Relaxed structures from a DFT study of Zr on C's site in SiC (P63mc)

They can include metastable forms and reference structures, such as a clean host or a free molecule. Learned potentials proposed many of the starting structures, and made any amorphous part.

A periodic cell (C47Si48Zr), relaxed in r2SCAN:
96
Lattice="0 0 10.0772 9.2335 5.3309 0 0 10.6619 0" pbc="T T T"
Si 4.612 2.663 0.008
Si 3.069 5.32 0.014
Si 4.608 7.982 0.007
Si 6.142 10.659 0.014
Si 9.217 10.661 0.007
Zr 0.794 0.46 1.608
C 1.55 2.72 1.902
C 4.62 2.668 1.888
C 3.099 5.302 1.893
C 6.162 5.34 1.875
C 1.575 7.866 1.859
C 4.62 7.985 1.888
C 7.598 8.092 1.857
C 3.131 10.645 1.902
C 6.14 10.694 1.894
C 9.227 10.67 1.888
C 7.705 13.326 1.876
Si 4.638 4.436 2.514
Si 1.54 4.464 2.532
Si 3.114 7.048 2.512
Si 6.149 7.101 2.511
Si 4.636 9.765 2.532
Si 7.661 9.834 2.512
Si 9.224 12.436 2.511
Si 6.16 12.46 2.514
Si 7.81 15.17 2.46
Si 3.105 1.792 2.564
Si 9.116 7.592 2.763
Si 1.894 9.432 2.764
C 3.076 1.775 4.444
C 4.621 4.437 4.405
C 7.7 4.445 4.407
C 1.55 4.458 4.427
C 0.009 7.114 4.411
C 3.093 7.092 4.411
C 6.166 7.112 4.41
C 4.636 9.774 4.427
C 7.689 9.793 4.411
C 6.154 12.445 4.405
C 9.232 7.166 4.543
C 1.591 9.741 4.545
Si 4.628 2.671 5.044
Si 0.002 5.339 5.039
Si 3.094 5.324 5.046
Si 6.164 5.321 5.012
Si 4.625 7.992 5.039
Si 6.158 10.678 5.045
Si 7.69 13.339 5.012
Si 9.228 15.988 5.011
Si 1.556 2.697 5.09
Si 1.56 7.949 5.083
Si 7.665 8.036 5.083
Si 3.115 10.659 5.091
C 4.614 2.663 6.931
C 3.075 5.318 6.933
C 6.132 5.322 6.894
C 9.218 5.321 6.914
C 1.55 7.957 6.936
C 4.61 7.991 6.927
C 7.667 8.025 6.935
C 6.144 10.665 6.932
C 9.226 10.658 6.928
C 7.675 13.31 6.894
C 1.543 2.673 6.956
C 3.088 10.66 6.957
Si 6.155 3.553 7.547
Si 7.642 6.238 7.484
Si 1.536 11.548 7.54
Si 9.224 14.16 7.484
Si 3.085 3.55 7.574
Si 1.537 6.192 7.572
Si 4.608 6.212 7.556
Si 3.075 8.873 7.56
Si 6.131 8.896 7.571
Si 9.223 8.886 7.56
Si 7.684 11.545 7.556
Si 4.618 11.558 7.574
C 7.588 6.259 9.345
C 9.215 14.104 9.345
C 1.526 0.88 9.403
C 6.152 3.552 9.447
C 4.592 6.211 9.449
C 7.676 11.532 9.449
C 3.079 3.546 9.463
C 1.532 6.192 9.457
C 3.067 8.867 9.451
C 6.128 8.893 9.456
C 9.213 8.884 9.451
C 4.611 11.554 9.463
Si 9.073 5.238 9.663
Si 1.521 2.686 10.053
Si 6.126 5.332 10.076
Si 1.532 7.972 10.059
Si 7.669 8.003 10.059
Si 3.087 10.636 10.053
Si 7.68 13.301 10.076

A periodic cell (C47Si48Zr, charge +2), relaxed in r2SCAN:
96
Lattice="0 0 10.0772 9.2335 5.3309 0 0 10.6619 0" pbc="T T T"
Si 4.609 2.676 0.025
Si 3.075 5.337 0.022
Si 6.147 5.321 0.028
Si 1.556 8.003 0.001
Si 4.623 7.986 0.017
Si 7.688 8.028 0.024
Si 6.158 10.668 0.027
Si 9.222 10.672 0.025
Si 7.665 13.326 0.031
Zr 0.574 10.596 1.144
C 1.513 2.627 1.885
C 4.59 2.663 1.903
C 3.053 5.324 1.898
C 6.136 5.331 1.904
C 1.507 8.02 1.909
C 4.592 7.986 1.899
C 7.633 8.049 1.906
C 3.05 10.642 1.904
C 6.123 10.665 1.902
C 9.218 10.659 1.905
C 7.655 13.276 1.909
Si 3.063 1.776 2.545
Si 1.516 4.433 2.522
Si 4.602 4.439 2.53
Si 3.074 7.086 2.528
Si 6.132 7.102 2.529
Si 4.622 9.755 2.523
Si 7.66 9.804 2.535
Si 6.122 12.428 2.534
Si 9.196 12.429 2.544
Si 7.717 15.087 2.529
Si 9.127 7.186 2.632
Si 1.762 9.61 2.898
C 1.531 4.442 4.412
C 4.605 4.436 4.42
C 3.072 7.098 4.425
C 6.146 7.107 4.423
C 4.623 9.769 4.419
C 7.686 9.786 4.424
C 3.067 12.429 4.435
C 6.14 12.436 4.424
C 9.231 12.44 4.439
C 9.215 7.127 4.507
C 7.687 15.097 4.462
C 1.584 9.742 4.666
Si 1.539 2.688 5.042
Si 4.614 2.668 5.049
Si 3.073 5.32 5.043
Si 6.136 5.326 5.027
Si 9.213 5.331 5.048
Si 4.614 7.992 5.047
Si 6.155 10.668 5.05
Si 9.227 10.658 5.048
Si 7.676 13.317 5.037
Si 1.548 7.93 5.114
Si 7.663 8.025 5.051
Si 3.141 10.671 5.101
C 1.546 2.706 6.916
C 4.615 2.672 6.94
C 3.067 5.332 6.936
C 6.112 5.327 6.916
C 4.61 7.997 6.936
C 7.667 8.042 6.926
C 6.151 10.669 6.939
C 9.229 10.66 6.94
C 7.667 13.304 6.925
C 9.219 5.338 7.044
C 1.553 7.954 6.971
C 3.134 10.663 6.951
Si 1.673 0.97 7.473
Si 7.534 6.314 7.492
Si 9.222 14.071 7.509
Si 3.093 3.573 7.571
Si 6.146 3.556 7.574
Si 1.536 6.186 7.596
Si 4.587 6.224 7.574
Si 3.09 8.877 7.573
Si 6.129 8.911 7.58
Si 9.225 8.897 7.568
Si 7.687 11.531 7.577
Si 4.65 11.572 7.587
Si 9.184 5.375 8.953
C 1.592 0.926 9.335
C 7.655 6.259 9.42
C 9.221 14.216 9.421
C 3.078 3.565 9.463
C 6.152 3.561 9.466
C 1.532 6.224 9.484
C 4.614 6.218 9.465
C 3.089 8.88 9.457
C 6.148 8.896 9.469
C 9.227 8.894 9.46
C 4.632 11.567 9.475
C 7.693 11.555 9.466
Si 1.534 2.7 10.063
Si 3.128 10.643 10.05

A periodic cell (C47Si48Zr, charge +2, atomic moments summing to 1.2 μB), relaxed in r2SCAN:
96
Lattice="0 0 10.0772 9.2335 5.3309 0 0 10.6619 0" pbc="T T T"
Si 4.614 2.664 0.021
Si 3.086 5.328 0.024
Si 6.159 5.318 0.032
Si 1.562 7.983 0.027
Si 4.622 7.983 0.022
Si 7.695 8.024 0.027
Si 6.156 10.67 0.025
Si 9.224 10.673 0.021
Si 7.684 13.336 0.033
Zr 0.578 0.334 1.162
C 1.479 2.613 1.888
C 4.592 2.652 1.901
C 3.075 5.281 1.9
C 6.162 5.332 1.912
C 1.56 7.875 1.916
C 4.586 7.979 1.902
C 7.6 8.078 1.916
C 2.999 10.637 1.889
C 9.203 10.644 1.901
C 6.109 10.685 1.9
C 7.697 13.329 1.913
Si 3.052 1.763 2.548
Si 1.511 4.426 2.518
Si 4.618 4.419 2.531
Si 3.09 7.034 2.538
Si 6.117 7.111 2.538
Si 4.588 9.759 2.518
Si 7.635 9.822 2.537
Si 9.215 12.404 2.538
Si 6.134 12.451 2.532
Si 7.753 15.136 2.574
Si 9.054 7.295 2.743
Si 1.61 9.523 2.744
C 3.059 1.767 4.432
C 1.531 4.445 4.409
C 4.612 4.431 4.422
C 3.081 7.087 4.429
C 6.147 7.107 4.434
C 4.615 9.766 4.409
C 7.677 9.788 4.429
C 6.143 12.441 4.422
C 9.228 12.432 4.434
C 7.693 4.442 4.477
C 9.206 7.149 4.567
C 1.559 9.73 4.567
Si 4.614 2.664 5.049
Si 3.079 5.318 5.046
Si 6.137 5.328 5.04
Si 4.609 7.991 5.049
Si 6.144 10.67 5.047
Si 9.225 10.658 5.049
Si 7.682 13.312 5.04
Si 1.547 2.7 5.055
Si 9.224 5.327 5.057
Si 1.549 7.933 5.087
Si 7.645 8.037 5.086
Si 3.112 10.652 5.055
C 1.552 2.712 6.917
C 4.619 2.667 6.939
C 3.077 5.325 6.938
C 6.122 5.325 6.927
C 1.561 7.947 6.949
C 4.612 7.995 6.939
C 7.663 8.04 6.949
C 3.124 10.65 6.918
C 6.15 10.664 6.938
C 9.23 10.659 6.939
C 7.673 13.301 6.927
C 9.23 5.329 7.048
Si 1.68 0.97 7.457
Si 7.553 6.306 7.51
Si 0.004 8.719 7.509
Si 3.099 3.57 7.572
Si 6.151 3.551 7.577
Si 1.545 6.181 7.591
Si 4.595 6.222 7.578
Si 3.087 8.872 7.569
Si 6.125 8.909 7.591
Si 9.226 8.899 7.568
Si 7.686 11.53 7.578
Si 4.641 11.561 7.572
Si 9.214 5.319 8.962
C 1.619 0.936 9.297
C 7.686 6.245 9.433
C 0.018 8.863 9.433
C 3.088 3.561 9.463
C 6.16 3.556 9.47
C 1.542 6.211 9.479
C 4.627 6.214 9.471
C 3.086 8.868 9.457
C 6.15 8.893 9.479
C 9.223 8.9 9.457
C 4.627 11.556 9.463
C 7.695 11.562 9.471
Si 1.532 2.717 10.04
Si 3.117 10.63 10.04

A periodic cell (C47Si48Zr, charge +4), relaxed in r2SCAN:
96
Lattice="0 0 10.0772 9.2335 5.3309 0 0 10.6619 0" pbc="T T T"
Si 1.537 2.688 0.02
Si 4.601 2.657 0.012
Si 0.008 5.335 0.022
Si 3.065 5.339 0.018
Si 4.625 8.001 0.022
Si 3.096 10.649 0.02
Si 6.156 10.646 0.018
Zr 8.7 15.683 1.067
C 1.588 2.692 1.909
C 4.636 2.676 1.893
C 0.02 5.346 1.904
C 6.192 5.326 1.892
C 3.076 5.369 1.896
C 7.747 7.913 1.893
C 4.64 8.007 1.903
C 1.492 8.086 1.894
C 6.185 10.64 1.896
C 3.123 10.692 1.909
C 7.708 13.36 1.892
Si 3.118 1.801 2.546
Si 4.594 4.444 2.528
Si 1.558 4.476 2.547
Si 3.099 7.144 2.543
Si 4.655 9.773 2.546
Si 7.737 9.772 2.543
Si 6.145 12.418 2.528
Si 0.004 7.117 2.555
Si 6.166 7.107 2.555
Si 0.115 1.85 2.651
Si 1.661 9.835 2.655
Si 7.43 14.95 2.876
C 3.091 1.785 4.432
C 4.615 4.449 4.418
C 1.545 4.454 4.427
C 3.081 7.12 4.422
C 6.161 7.103 4.439
C 4.63 9.773 4.427
C 7.707 9.77 4.422
C 6.161 12.434 4.418
C 9.232 12.447 4.439
C 0.02 1.784 4.498
C 1.555 9.787 4.5
C 7.658 4.421 4.638
Si 3.076 5.342 5.049
Si 6.164 10.654 5.048
Si 0.013 0.008 5.077
Si 1.577 2.695 5.058
Si 4.625 2.67 5.05
Si 0.008 5.326 5.056
Si 6.095 5.351 5.105
Si 1.552 7.981 5.052
Si 4.617 8.005 5.056
Si 7.688 8.015 5.051
Si 3.123 10.68 5.058
Si 7.682 13.264 5.106
C 1.564 2.712 6.931
C 4.624 2.669 6.936
C 0.003 5.327 6.944
C 3.079 5.339 6.938
C 1.564 7.975 6.929
C 4.615 8 6.943
C 7.689 8.028 6.928
C 3.131 10.66 6.931
C 6.163 10.659 6.938
C 0.011 0.006 7.031
C 6.103 5.332 6.958
C 7.669 13.281 6.959
Si 1.716 0.99 7.49
Si 7.555 6.298 7.487
Si -0.001 8.724 7.487
Si 6.142 3.546 7.567
Si 0.009 3.565 7.573
Si 3.106 3.581 7.579
Si 1.544 6.199 7.574
Si 4.581 6.239 7.585
Si 3.092 8.887 7.573
Si 6.141 8.899 7.574
Si 7.694 11.509 7.585
Si 4.655 11.561 7.579
Si 0.056 0.033 8.897
C 1.562 0.901 9.443
C 7.671 6.223 9.388
C 9.225 14.193 9.388
C 6.141 3.545 9.451
C 0.008 3.557 9.466
C 3.077 3.56 9.471
C 1.535 6.231 9.47
C 4.598 6.231 9.474
C 3.085 8.89 9.466
C 6.164 8.875 9.469
C 4.622 11.546 9.471
C 7.696 11.528 9.475
Si 6.09 5.308 10.043
Si 7.641 13.282 10.043
Si 1.563 8.002 10.072
Si 7.711 8.015 10.072

A periodic cell (C47Si48Zr, charge +4, atomic moments summing to 1.2 μB), relaxed in r2SCAN:
96
Lattice="0 0 10.0772 9.2335 5.3309 0 0 10.6619 0" pbc="T T T"
Si 3.095 5.338 0.013
Si 6.145 5.3 0.012
Si 0.005 5.353 0.008
Si 1.567 7.983 0.014
Si 4.622 7.984 0.02
Si 3.104 10.633 0.003
Si 6.155 10.666 0.012
Si 4.628 13.315 0.02
Si 7.682 13.317 0.016
Zr 0.067 0.656 1.14
C 1.519 2.634 1.891
C 0.003 5.317 1.893
C 3.102 5.316 1.892
C 6.18 5.323 1.9
C 1.548 7.945 1.9
C 4.626 7.981 1.902
C 7.72 7.952 1.889
C 6.138 10.642 1.891
C 3.04 10.658 1.896
C 4.614 13.309 1.901
C 7.697 13.289 1.9
Si 4.628 4.415 2.537
Si 1.562 4.493 2.528
Si 0.001 7.085 2.536
Si 3.099 7.081 2.537
Si 4.612 9.749 2.534
Si 7.677 9.82 2.529
Si 6.145 12.418 2.536
Si 6.144 7.085 2.554
Si 1.571 9.66 2.616
Si 3.094 12.421 2.556
Si 7.676 15.023 2.6
Si 9.232 7.653 2.916
C 1.548 4.441 4.418
C 4.624 4.431 4.42
C 0.005 7.096 4.423
C 3.09 7.096 4.419
C 6.164 7.103 4.438
C 4.619 9.764 4.417
C 7.697 9.769 4.419
C 3.079 12.434 4.437
C 6.155 12.427 4.419
C 1.547 9.756 4.485
C 7.696 15.09 4.477
C 0.006 1.817 4.616
Si 3.099 5.33 5.049
Si 6.142 5.323 5.047
Si 1.554 7.955 5.046
Si 0.004 10.637 5.048
Si 3.105 10.654 5.046
Si 6.147 10.66 5.047
Si 7.691 13.29 5.042
Si 1.606 2.705 5.109
Si 0.006 5.331 5.052
Si 4.614 7.993 5.052
Si 7.639 8.032 5.112
Si 4.633 13.324 5.053
C 0.007 5.326 6.935
C 3.091 5.324 6.935
C 6.133 5.318 6.928
C 1.574 7.954 6.921
C 4.619 7.992 6.939
C 3.117 10.648 6.925
C 6.157 10.654 6.934
C 4.63 13.322 6.939
C 7.675 13.286 6.92
C 1.571 2.705 6.96
C 7.677 8.032 6.963
C 0.008 10.65 7.035
Si 7.571 6.287 7.493
Si 0.009 8.686 7.482
Si 1.683 11.621 7.486
Si 0.008 3.574 7.564
Si 3.125 3.574 7.578
Si 1.559 6.185 7.573
Si 4.606 6.224 7.573
Si 3.092 8.871 7.569
Si 6.126 8.904 7.581
Si 7.69 11.518 7.573
Si 4.646 11.554 7.571
Si 6.158 14.202 7.571
Si 0.007 10.582 8.924
C 7.7 6.221 9.419
C 0.01 8.841 9.425
C 1.561 11.562 9.397
C 0.008 3.573 9.452
C 3.108 3.562 9.47
C 1.553 6.215 9.466
C 4.635 6.217 9.465
C 3.085 8.877 9.462
C 6.149 8.889 9.471
C 4.618 11.547 9.465
C 7.697 11.548 9.466
C 6.166 14.207 9.463
Si 1.561 2.737 10.026
Si 7.693 8.052 10.035

A periodic cell (C47Si48Zr, charge -2), relaxed in r2SCAN:
96
Lattice="0 0 10.0772 9.2335 5.3309 0 0 10.6619 0" pbc="T T T"
Si 4.609 2.668 0.01
Si 3.071 5.341 0.009
Si 6.143 5.355 0.002
Si 6.143 10.69 0.008
Si 9.223 10.679 0.008
Si 7.697 13.379 0.024
C 4.692 7.969 1.835
Zr 0.407 9.762 1.817
C 3.075 10.703 1.821
C 1.537 2.686 1.871
C 3.054 5.297 1.886
C 6.011 5.351 1.884
C 1.599 7.805 1.857
C 7.705 7.977 1.872
C 9.21 10.646 1.889
C 6.165 10.665 1.888
C 4.618 13.31 1.896
C 7.703 13.344 1.913
Si 0.004 1.635 2.447
Si 3.046 1.766 2.488
Si 1.514 4.434 2.5
Si 4.552 4.419 2.514
Si 0.004 7.078 2.548
Si 3.165 7.066 2.533
Si 6.172 7.101 2.491
Si 4.622 9.732 2.52
Si 7.686 9.745 2.501
Si 6.167 12.442 2.525
Si 7.443 4.484 2.643
Si 2.426 9.265 2.897
C 3.053 1.774 4.398
C 4.575 4.431 4.412
C 1.513 4.453 4.396
C 3.078 7.076 4.443
C 6.147 7.102 4.4
C 9.213 7.122 4.403
C 1.512 9.742 4.45
C 4.643 9.79 4.434
C 7.683 9.775 4.399
C 6.135 12.433 4.423
C 9.202 12.434 4.442
C 7.579 4.423 4.517
Si 1.504 2.676 5.001
Si 4.595 2.66 5.033
Si 3.052 5.312 5.05
Si 9.178 5.333 4.976
Si 4.618 7.999 5.035
Si 7.692 8 5.011
Si 9.213 10.656 5.039
Si 6.087 5.333 5.071
Si 1.515 7.962 5.088
Si 3.085 10.675 5.057
Si 6.165 10.67 5.052
Si 7.656 13.326 5.076
C 1.532 2.704 6.878
C 4.607 2.675 6.924
C 3.061 5.333 6.932
C 6.106 5.347 6.935
C 9.215 5.351 6.89
C 4.615 8.009 6.92
C 7.68 8.028 6.892
C 3.082 10.672 6.915
C 6.161 10.685 6.936
C 9.219 10.672 6.929
C 1.53 7.995 6.954
C 7.692 13.34 6.96
Si 1.539 0.932 7.478
Si 7.653 6.256 7.497
Si 9.225 8.895 7.545
Si 3.068 3.563 7.558
Si 6.145 3.571 7.57
Si 1.528 6.214 7.57
Si 4.59 6.237 7.57
Si 0.001 8.919 7.582
Si 3.078 8.894 7.551
Si 6.153 8.907 7.553
Si 4.617 11.565 7.566
Si 7.694 11.568 7.587
C 1.576 0.986 9.309
C 7.608 6.303 9.35
C 3.087 3.577 9.447
C 1.533 6.214 9.444
C 4.595 6.237 9.448
C 3.093 8.896 9.428
C 6.154 8.927 9.436
C 9.228 8.905 9.441
C 4.606 11.564 9.444
C 6.148 3.579 9.463
C 0.009 8.924 9.466
C 7.696 11.584 9.473
Si 9.206 5.536 9.882
Si 1.547 2.692 10.066
Si 1.57 7.998 10.063
Si 4.635 8.011 10.062
Si 7.676 8.027 10.069
Si 3.015 10.679 10.057

A periodic cell (C47Si48Zr, charge -1, atomic moments summing to 0.6 μB), relaxed in r2SCAN:
96
Lattice="0 0 10.0772 9.2335 5.3309 0 0 10.6619 0" pbc="T T T"
Si 4.606 2.671 0.009
Si 3.067 5.336 0.008
Si 6.143 10.687 0.008
Si 9.219 10.673 0.005
Si 7.691 13.366 0.016
C 4.691 7.97 1.838
Zr 0.393 9.784 1.806
C 3.068 10.693 1.83
C 1.539 2.684 1.873
C 3.049 5.298 1.885
C 6.004 5.353 1.875
C 1.601 7.823 1.864
C 7.703 7.978 1.872
C 9.211 10.645 1.887
C 6.168 10.67 1.886
C 4.617 13.308 1.894
C 7.713 13.353 1.913
Si 0.006 1.652 2.454
Si 3.047 1.767 2.496
Si 1.515 4.431 2.505
Si 4.545 4.418 2.513
Si 0.008 7.064 2.546
Si 3.167 7.062 2.537
Si 6.171 7.106 2.494
Si 4.633 9.735 2.522
Si 7.687 9.746 2.503
Si 6.164 12.442 2.529
Si 7.413 4.483 2.642
Si 2.432 9.258 2.9
C 3.059 1.775 4.401
C 4.582 4.433 4.409
C 1.518 4.45 4.4
C 3.083 7.076 4.445
C 6.15 7.103 4.401
C 9.217 7.125 4.404
C 1.524 9.746 4.443
C 4.645 9.79 4.434
C 7.687 9.778 4.399
C 6.145 12.438 4.425
C 9.214 12.439 4.437
C 7.601 4.429 4.507
Si 1.511 2.674 5.006
Si 4.6 2.663 5.033
Si 9.19 5.346 4.984
Si 4.622 7.999 5.038
Si 7.694 8.004 5.01
Si 9.218 10.655 5.038
Si 3.057 5.31 5.051
Si 6.093 5.336 5.066
Si 1.525 7.96 5.091
Si 3.093 10.68 5.06
Si 6.169 10.671 5.051
Si 7.665 13.327 5.075
C 1.532 2.699 6.886
C 4.608 2.675 6.924
C 3.059 5.331 6.932
C 6.108 5.344 6.929
C 9.217 5.349 6.894
C 4.614 8.009 6.925
C 7.679 8.028 6.89
C 3.082 10.671 6.921
C 6.159 10.686 6.936
C 9.218 10.671 6.926
C 1.53 7.997 6.958
C 7.693 13.341 6.961
Si 1.541 0.928 7.486
Si 7.648 6.257 7.488
Si 9.223 8.893 7.544
Si 3.069 3.562 7.558
Si 6.143 3.57 7.567
Si 1.525 6.211 7.566
Si 4.588 6.234 7.565
Si 0 8.916 7.578
Si 3.079 8.894 7.554
Si 6.152 8.909 7.552
Si 4.618 11.567 7.564
Si 7.692 11.566 7.581
C 1.568 0.967 9.333
C 7.587 6.306 9.343
C 3.083 3.572 9.447
C 1.528 6.21 9.444
C 4.587 6.235 9.444
C 3.086 8.894 9.44
C 6.15 8.927 9.437
C 9.225 8.901 9.441
C 4.605 11.565 9.448
C 6.148 3.575 9.462
C 0.011 8.929 9.479
C 7.692 11.581 9.47
Si 9.17 5.546 9.851
Si 1.543 2.692 10.07
Si 6.126 5.354 10.071
Si 1.57 7.976 10.059
Si 4.634 8.007 10.065
Si 7.67 8.032 10.07
Si 3.038 10.679 10.051

A periodic cell (C47Si48Zr, charge +1, atomic moments summing to 0.6 μB), relaxed in r2SCAN:
96
Lattice="0 0 10.0772 9.2335 5.3309 0 0 10.6619 0" pbc="T T T"
Si 4.614 2.664 0.024
Si 3.081 5.328 0.029
Si 6.156 5.32 0.036
Si 1.557 7.992 0.034
Si 4.619 7.984 0.024
Si 7.7 8.015 0.035
Si 6.154 10.667 0.029
Si 9.223 10.67 0.025
Si 7.684 13.333 0.036
Zr 0.523 10.961 1.164
C 1.493 2.627 1.89
C 4.592 2.652 1.901
C 3.067 5.284 1.903
C 6.13 5.331 1.909
C 1.559 7.892 1.922
C 4.587 7.979 1.904
C 7.614 8.067 1.922
C 3.021 10.642 1.889
C 9.204 10.645 1.904
C 6.109 10.675 1.903
C 7.681 13.304 1.91
Si 3.05 1.762 2.541
Si 1.51 4.422 2.516
Si 4.608 4.423 2.528
Si 7.767 4.484 2.506
Si 3.084 7.042 2.536
Si 6.122 7.104 2.534
Si 4.584 9.759 2.516
Si 7.64 9.813 2.537
Si 6.134 12.441 2.527
Si 9.212 12.413 2.534
Si 9.091 7.272 2.749
Si 1.608 9.57 2.75
C 3.06 1.767 4.432
C 1.534 4.449 4.411
C 4.611 4.431 4.421
C 3.084 7.088 4.43
C 6.15 7.108 4.433
C 4.619 9.767 4.411
C 7.68 9.79 4.431
C 6.142 12.44 4.421
C 9.23 12.435 4.433
C 7.697 4.444 4.452
C 9.212 7.158 4.581
C 1.571 9.73 4.581
Si 4.613 2.664 5.046
Si 3.08 5.319 5.046
Si 6.146 5.323 5.027
Si 9.226 5.327 5.041
Si 4.612 7.992 5.048
Si 6.146 10.67 5.046
Si 9.227 10.661 5.048
Si 7.682 13.323 5.027
Si 1.548 2.703 5.059
Si 1.553 7.939 5.086
Si 7.652 8.038 5.085
Si 3.114 10.651 5.059
C 1.554 2.712 6.921
C 4.618 2.667 6.938
C 3.076 5.326 6.939
C 6.121 5.324 6.92
C 4.612 7.997 6.94
C 3.126 10.652 6.921
C 6.149 10.663 6.939
C 9.231 10.658 6.94
C 7.671 13.301 6.92
C 9.226 5.326 7.048
C 1.559 7.947 6.951
C 7.662 8.039 6.951
Si 1.676 0.967 7.461
Si 7.555 6.3 7.511
Si 0 8.723 7.511
Si 3.099 3.569 7.577
Si 6.151 3.551 7.575
Si 1.544 6.184 7.595
Si 4.595 6.222 7.577
Si 3.084 8.873 7.572
Si 6.127 8.907 7.595
Si 9.227 8.896 7.572
Si 7.686 11.53 7.577
Si 4.64 11.562 7.577
Si 9.226 5.327 8.976
C 1.625 0.938 9.293
C 7.675 6.244 9.424
C 0.011 8.855 9.424
C 3.087 3.561 9.466
C 6.159 3.556 9.468
C 1.54 6.213 9.482
C 4.62 6.215 9.468
C 3.085 8.873 9.46
C 6.151 8.889 9.482
C 9.227 8.897 9.46
C 4.628 11.556 9.466
C 7.693 11.555 9.468
Si 1.535 2.702 10.053
Si 3.108 10.64 10.052

A periodic cell (C47Si48Zr, charge +3, atomic moments summing to 0.6 μB), relaxed in r2SCAN:
96
Lattice="0 0 10.0772 9.2335 5.3309 0 0 10.6619 0" pbc="T T T"
Si 1.526 2.694 0
Si 4.607 2.673 0.023
Si 3.075 5.326 0.021
Si 6.137 5.32 0.022
Si 4.627 7.988 0.015
Si 7.694 8.02 0.02
Si 6.162 10.666 0.022
Si 9.222 10.668 0.023
Si 7.663 13.326 0.009
Zr 0.529 10.399 1.09
C 1.513 2.635 1.896
C 4.595 2.67 1.904
C 3.047 5.329 1.897
C 6.113 5.348 1.905
C 1.514 8.033 1.9
C 4.597 8.003 1.897
C 7.651 8.025 1.905
C 3.043 10.656 1.899
C 6.143 10.68 1.9
C 9.217 10.672 1.904
C 7.693 13.345 1.9
Si 1.512 4.448 2.532
Si 4.583 4.443 2.537
Si 3.082 7.092 2.528
Si 6.125 7.119 2.536
Si 4.633 9.769 2.527
Si 7.673 9.8 2.538
Si 9.21 12.441 2.549
Si 6.133 12.453 2.534
Si 3.065 1.786 2.55
Si 7.619 4.47 2.599
Si 9.152 7.171 2.617
Si 1.806 9.618 2.9
C 1.528 4.445 4.417
C 4.602 4.44 4.423
C 3.074 7.101 4.422
C 6.144 7.112 4.425
C 4.622 9.776 4.42
C 7.688 9.785 4.423
C 3.07 12.433 4.438
C 6.145 12.444 4.42
C 9.232 12.446 4.438
C 7.679 4.447 4.481
C 9.218 7.118 4.488
C 1.582 9.748 4.658
Si 1.542 2.687 5.043
Si 3.07 5.322 5.048
Si 6.12 5.34 5.043
Si 4.612 7.998 5.05
Si 7.665 8.023 5.047
Si 6.159 10.672 5.048
Si 7.677 13.314 5.043
Si 4.616 2.672 5.052
Si 9.218 5.338 5.06
Si 1.551 7.93 5.109
Si 3.143 10.681 5.108
Si 9.226 10.659 5.051
C 1.544 2.702 6.921
C 4.615 2.671 6.941
C 3.068 5.33 6.938
C 6.106 5.329 6.923
C 4.61 8 6.937
C 7.67 8.04 6.924
C 6.152 10.669 6.938
C 9.228 10.66 6.941
C 7.666 13.305 6.925
C 9.22 5.338 7.036
C 1.559 7.952 6.963
C 3.13 10.666 6.96
Si 1.675 0.974 7.487
Si 7.527 6.316 7.489
Si 9.227 14.061 7.493
Si 3.092 3.571 7.574
Si 6.142 3.556 7.572
Si 1.538 6.181 7.588
Si 4.582 6.227 7.576
Si 3.091 8.877 7.571
Si 6.131 8.912 7.577
Si 9.225 8.897 7.57
Si 7.687 11.53 7.574
Si 4.652 11.572 7.587
Si 9.176 5.366 8.923
C 1.57 0.909 9.373
C 7.66 6.243 9.427
C 9.23 14.193 9.391
C 3.073 3.554 9.467
C 6.149 3.56 9.464
C 1.535 6.207 9.477
C 4.611 6.218 9.469
C 3.09 8.879 9.456
C 6.154 8.892 9.469
C 9.226 8.89 9.463
C 4.633 11.563 9.476
C 7.694 11.556 9.467
Si 3.132 10.645 10.049
Si 1.574 7.968 10.055

A periodic cell (C47Si48Zr, charge +6), relaxed in r2SCAN:
96
Lattice="0 0 10.0772 9.2335 5.3309 0 0 10.6619 0" pbc="T T T"
Si 1.551 2.694 0.014
Si 0.018 5.335 0.023
Si 3.06 5.35 0.002
Si 1.571 8.013 0.015
Si 4.629 8.01 0.022
Si 7.725 8.015 0.012
Si 6.164 10.636 0.002
Si 3.109 10.658 0.013
Zr 8.466 4.904 1.261
C 1.592 2.692 1.904
C 6.193 5.3 1.899
C 0.009 5.354 1.907
C 3.05 5.385 1.886
C 7.746 7.899 1.903
C 4.642 7.993 1.906
C 1.484 8.087 1.906
C 6.186 10.607 1.885
C 3.125 10.694 1.903
C 4.628 13.332 1.888
C 7.688 13.376 1.899
Si 4.51 4.447 2.506
Si 1.541 4.478 2.549
Si 4.647 9.757 2.549
Si 6.107 12.343 2.507
Si 3.104 1.792 2.557
Si 0.121 1.867 2.648
Si 0.003 7.117 2.577
Si 6.165 7.106 2.577
Si 3.095 7.154 2.555
Si 1.677 9.83 2.646
Si 7.744 9.762 2.555
Si 6.863 14.622 3.053
C 3.103 1.791 4.436
C 4.674 4.442 4.402
C 1.571 4.461 4.424
C 3.098 7.133 4.43
C 4.648 9.79 4.425
C 7.727 9.778 4.429
C 6.184 12.487 4.403
C 0.036 1.795 4.497
C 0.019 7.118 4.451
C 6.174 7.119 4.451
C 1.57 9.794 4.496
C 7.694 4.442 4.563
Si 0.038 0.022 5.06
Si 1.592 2.706 5.065
Si 4.622 2.668 5.069
Si 0.032 5.329 5.067
Si 3.087 5.363 5.052
Si 6.132 5.396 5.132
Si 1.566 7.993 5.069
Si 4.631 8.023 5.068
Si 7.705 8.021 5.067
Si 3.138 10.686 5.064
Si 6.189 10.653 5.051
Si 7.74 13.273 5.132
C 1.573 2.718 6.931
C 0.02 5.333 6.947
C 3.099 5.346 6.934
C 4.628 8.012 6.948
C 7.707 8.021 6.95
C 3.142 10.664 6.93
C 6.182 10.671 6.933
C 4.633 13.334 6.942
C 6.129 5.337 6.976
C 1.566 7.993 6.951
C 7.687 13.301 6.976
C 0.023 0.013 7.06
Si 7.596 6.287 7.512
Si 0.009 8.764 7.514
Si 1.725 11.656 7.49
Si 6.146 3.548 7.562
Si 0.024 3.571 7.58
Si 3.111 3.587 7.575
Si 1.554 6.211 7.575
Si 4.593 6.254 7.577
Si 3.104 8.897 7.58
Si 6.157 8.901 7.574
Si 7.714 11.513 7.579
Si 4.664 11.559 7.576
Si 0.101 10.716 8.986
C 1.606 0.928 9.425
C 6.139 3.543 9.45
C 0.017 3.555 9.474
C 3.086 3.574 9.47
C 1.535 6.244 9.471
C 4.599 6.244 9.469
C 7.705 6.19 9.477
C 3.088 8.899 9.474
C 6.176 8.867 9.47
C 4.639 11.546 9.471
C 7.707 11.523 9.47
C 9.214 14.238 9.48
Si 6.062 5.3 10.016
Si 7.623 13.264 10.02
Si 4.597 2.653 10.072
